Relaxed structures from a DFT study of TiCpCl adsorbed on N/Ti-terminated TiN(100)

They can include metastable forms and reference structures, such as a clean host or a free molecule. Learned potentials proposed many of the starting structures, and made any amorphous part.

A slab (C5ClH5N48Ti49), relaxed in rev-vdW-DF2 with the first 48 atoms held:
108
Lattice="10.7848 0 0 -4.148 9.9552 0 0 0 25" pbc="T T F"
N 0.01 0 6
Ti 2.084 0.415 6
N 4.158 0.83 6
Ti 6.232 1.244 6
N 8.306 1.659 6
Ti -0.405 2.074 6
N 1.669 2.489 6
Ti 3.743 2.904 6
N 5.817 3.318 6
Ti 7.891 3.733 6
N -0.82 4.148 6
Ti 1.254 4.563 6
N 3.328 4.978 6
Ti 5.402 5.392 6
N 7.476 5.807 6
Ti -1.234 6.222 6
N 0.84 6.637 6
Ti 2.914 7.052 6
N 4.988 7.466 6
Ti 7.062 7.881 6
N -1.649 8.296 6
Ti 0.425 8.711 6
N 2.499 9.126 6
Ti 4.573 9.54 6
Ti 0.01 0 8.115
N 2.084 0.415 8.115
Ti 4.158 0.83 8.115
N 6.232 1.244 8.115
Ti 8.306 1.659 8.115
N -0.405 2.074 8.115
Ti 1.669 2.489 8.115
N 3.743 2.904 8.115
Ti 5.817 3.318 8.115
N 7.891 3.733 8.115
Ti -0.82 4.148 8.115
N 1.254 4.563 8.115
Ti 3.328 4.978 8.115
N 5.402 5.392 8.115
Ti 7.476 5.807 8.115
N -1.234 6.222 8.115
Ti 0.84 6.637 8.115
N 2.914 7.052 8.115
Ti 4.988 7.466 8.115
N 7.062 7.881 8.115
Ti -1.649 8.296 8.115
N 0.425 8.711 8.115
Ti 2.499 9.126 8.115
N 4.573 9.54 8.115
Ti 2.062 0.408 10.22
N 4.157 0.83 10.237
Ti 6.255 1.231 10.23
Ti -0.417 2.054 10.222
N 1.667 2.489 10.238
Ti 3.748 2.903 10.209
N 5.816 3.316 10.241
Ti 7.89 3.723 10.218
N -0.82 4.146 10.239
Ti 1.253 4.564 10.21
N 3.327 4.978 10.239
Ti 5.401 5.401 10.219
N 7.476 5.809 10.242
Ti -1.24 6.224 10.21
N 0.839 6.636 10.236
Ti 2.922 7.069 10.23
Ti 7.04 7.897 10.225
N -1.651 8.296 10.24
Ti 0.44 8.714 10.222
N 2.506 9.129 10.248
N -4.143 9.953 10.247
N 8.307 1.655 10.258
N 4.987 7.47 10.258
Ti 4.578 9.542 10.347
Ti 4.144 0.847 12.219
Ti 1.669 2.501 12.227
Ti 5.801 3.322 12.232
Ti -0.807 4.159 12.23
Ti 3.312 4.965 12.23
Ti 7.492 5.803 12.233
Ti 0.834 6.617 12.223
Ti -1.645 8.285 12.226
Ti 0.073 0.013 12.335
N 2.113 0.422 12.342
Ti 8.294 1.745 12.305
Ti 5.005 7.381 12.303
Ti 2.437 9.113 12.306
N 6.211 1.259 12.373
N -0.397 2.1 12.357
N 3.74 2.905 12.379
N 7.89 3.744 12.393
N 1.252 4.562 12.382
N 5.402 5.38 12.395
N -1.234 6.221 12.378
N 2.897 7.028 12.374
N 7.076 7.861 12.358
N 0.405 8.706 12.363
N 4.576 9.54 12.412
H 1.53 8.935 14.377
Ti 4.588 9.548 14.36
Cl 0.177 0.036 14.896
C 2.439 9.121 14.962
H 6.467 1.382 15.354
H 3.184 7.033 15.374
C 6.929 0.424 15.572
C 3.239 8.097 15.582
C 7.913 0.163 16.553
C 4.045 8.727 16.559
H 8.426 0.912 17.152
H 4.806 8.239 17.164

A slab (C5ClH5N48Ti49), relaxed in rev-vdW-DF2 with the first 48 atoms held:
108
Lattice="10.7848 0 0 -4.148 9.9552 0 0 0 25" pbc="T T F"
N 0.01 0 6
Ti 2.084 0.415 6
N 4.158 0.83 6
Ti 6.232 1.244 6
N 8.306 1.659 6
Ti -0.405 2.074 6
N 1.669 2.489 6
Ti 3.743 2.904 6
N 5.817 3.318 6
Ti 7.891 3.733 6
N -0.82 4.148 6
Ti 1.254 4.563 6
N 3.328 4.978 6
Ti 5.402 5.392 6
N 7.476 5.807 6
Ti -1.234 6.222 6
N 0.84 6.637 6
Ti 2.914 7.052 6
N 4.988 7.466 6
Ti 7.062 7.881 6
N -1.649 8.296 6
Ti 0.425 8.711 6
N 2.499 9.126 6
Ti 4.573 9.54 6
Ti 0.01 0 8.115
N 2.084 0.415 8.115
Ti 4.158 0.83 8.115
N 6.232 1.244 8.115
Ti 8.306 1.659 8.115
N -0.405 2.074 8.115
Ti 1.669 2.489 8.115
N 3.743 2.904 8.115
Ti 5.817 3.318 8.115
N 7.891 3.733 8.115
Ti -0.82 4.148 8.115
N 1.254 4.563 8.115
Ti 3.328 4.978 8.115
N 5.402 5.392 8.115
Ti 7.476 5.807 8.115
N -1.234 6.222 8.115
Ti 0.84 6.637 8.115
N 2.914 7.052 8.115
Ti 4.988 7.466 8.115
N 7.062 7.881 8.115
Ti -1.649 8.296 8.115
N 0.425 8.711 8.115
Ti 2.499 9.126 8.115
N 4.573 9.54 8.115
Ti 6.222 1.239 10.218
N 8.307 1.659 10.242
Ti -0.382 2.06 10.225
N 1.669 2.484 10.247
Ti 3.729 2.885 10.222
N 5.816 3.317 10.239
Ti 7.895 3.729 10.21
N -0.819 4.146 10.24
Ti 1.256 4.54 10.22
N 3.329 4.976 10.238
Ti 5.403 5.392 10.21
N 7.476 5.807 10.236
Ti -1.237 6.237 10.222
N 0.84 6.636 10.237
Ti 2.911 7.056 10.209
N 4.988 7.465 10.239
Ti 7.074 7.896 10.229
N -1.65 8.304 10.248
Ti 0.404 8.727 10.23
N 2.497 9.124 10.241
Ti 4.581 9.542 10.219
N 0.013 0.001 10.257
Ti 2.083 0.42 10.347
N 4.154 0.829 10.258
Ti 8.295 1.672 12.233
Ti 5.821 3.334 12.23
Ti -0.832 4.147 12.226
Ti 3.34 4.982 12.226
Ti 7.46 5.794 12.223
Ti 0.86 6.63 12.22
Ti 4.982 7.447 12.23
Ti 2.507 9.112 12.232
Ti 4.241 0.852 12.304
Ti 1.657 2.552 12.335
N 1.25 4.592 12.342
Ti -1.638 8.234 12.306
Ti 6.56 9.939 12.303
N 2.082 0.418 12.412
N 6.242 1.248 12.393
N -0.43 2.08 12.358
N 3.763 2.921 12.357
N 7.89 3.733 12.378
N 5.402 5.39 12.382
N -1.232 6.202 12.363
N 2.915 7.049 12.379
N 7.046 7.857 12.373
N 0.446 8.697 12.374
N 4.561 9.535 12.395
Ti 2.072 0.431 14.36
H -1.464 7.327 14.378
Cl 1.634 2.657 14.895
C -1.653 8.236 14.963
H 6.912 8.118 15.342
H 0.433 8.979 15.388
C -2.915 8.578 15.566
C -0.633 9.035 15.59
C -2.659 9.562 16.549
C -1.268 9.84 16.564
H 0.736 0.12 17.144
H 3.365 0.645 17.172
